Relaxed structures: Al0.1875Ga0.8125As0.25P0.75/Al0.6875Ga0.3125As on GaAs(001)

Each layer is strained to the substrate's lattice, and an alloy is one quasirandom cell.

A superlattice of the two layers (Al23As30Ga25P18), relaxed in r2SCAN:
96
Lattice="7.9917 0 0 0 7.9917 0 0 0 33.0548" pbc="T T T"
Ga 4.043 7.983 0.638
Al 7.942 0.004 0.659
Ga 4 4.004 0.678
Ga 7.988 3.992 0.693
P 2.008 4.002 2.004
P 5.984 3.999 2.011
As 2.007 7.987 1.999
P 5.983 7.986 2.013
Ga 2.048 2.043 3.348
Ga 5.948 2.003 3.322
Al 5.988 5.989 3.341
Ga 2.004 5.95 3.373
P 4.002 2.007 4.697
As 7.988 2.002 4.693
P 4.001 5.985 4.673
P 7.986 5.987 4.668
Ga 4.001 4.009 6.012
Ga 7.988 4.05 6.036
Al 0.003 7.935 6.031
Ga 3.994 7.978 6
P 2.004 4.018 7.335
P 5.989 4.017 7.332
P 2.005 7.97 7.332
P 5.988 7.969 7.328
Ga 1.998 1.999 8.613
Ga 5.994 2.006 8.604
Ga 2.006 5.993 8.692
Ga 5.986 5.985 8.679
As 4.001 2.005 10.012
As 7.986 2.003 10.016
P 4.004 5.987 10.006
P 7.984 5.988 10.01
Ga 7.988 4.044 11.389
Ga 3.999 4.052 11.38
Ga 4.04 7.937 11.351
Al 7.944 7.944 11.36
P 2.006 4.022 12.705
P 5.984 4.019 12.71
As 2.003 7.969 12.705
P 5.985 7.968 12.713
Ga 2.045 2.044 14.028
Ga 5.949 2.001 13.996
Ga 2.003 5.951 14.098
Al 5.989 5.99 14.063
P 4.005 2.008 15.378
As 7.985 2.007 15.382
P 4.005 5.983 15.399
P 7.982 5.983 15.397
Ga 3.995 0.002 16.701
Al 4.005 3.995 16.719
Al 0.002 7.951 16.734
Al 7.982 4.036 16.755
As 2.008 3.999 18.139
As 2.005 7.988 18.139
As 5.987 7.988 18.139
As 5.983 4.001 18.158
Al 2 2 19.552
Al 5.991 1.996 19.557
Al 2.009 5.992 19.56
Al 5.982 5.996 19.565
As 0.001 1.995 20.971
As 3.994 1.993 20.974
As 0 5.998 20.967
As 3.995 5.999 20.987
Al 3.994 0.002 22.401
Al 0.002 3.999 22.384
Ga 3.996 3.995 22.396
Al 0.001 7.99 22.391
As 1.995 0.004 23.806
As 5.995 0.002 23.806
As 1.994 3.992 23.808
As 5.998 3.996 23.807
Al 1.998 1.994 25.224
Ga 5.992 1.997 25.229
Ga 1.999 5.996 25.221
Ga 5.992 5.996 25.226
As 0.005 1.998 26.641
As 3.991 1.999 26.643
As 0.001 5.995 26.643
As 3.994 5.993 26.644
Ga 3.997 0 28.062
Al 7.99 0.002 28.055
Al 0.003 3.995 28.051
Al 3.993 3.995 28.059
As 1.992 0.002 29.483
As 5.999 0.002 29.482
As 1.996 3.994 29.478
As 5.996 3.995 29.458
Al 1.998 2 30.905
Al 5.994 2.012 30.889
Al 1.992 5.992 30.896
Al 5.999 5.981 30.879
As 4.004 2.009 32.305
As 7.984 2.003 32.31
As 4.005 5.982 32.287
As 7.983 5.988 32.313
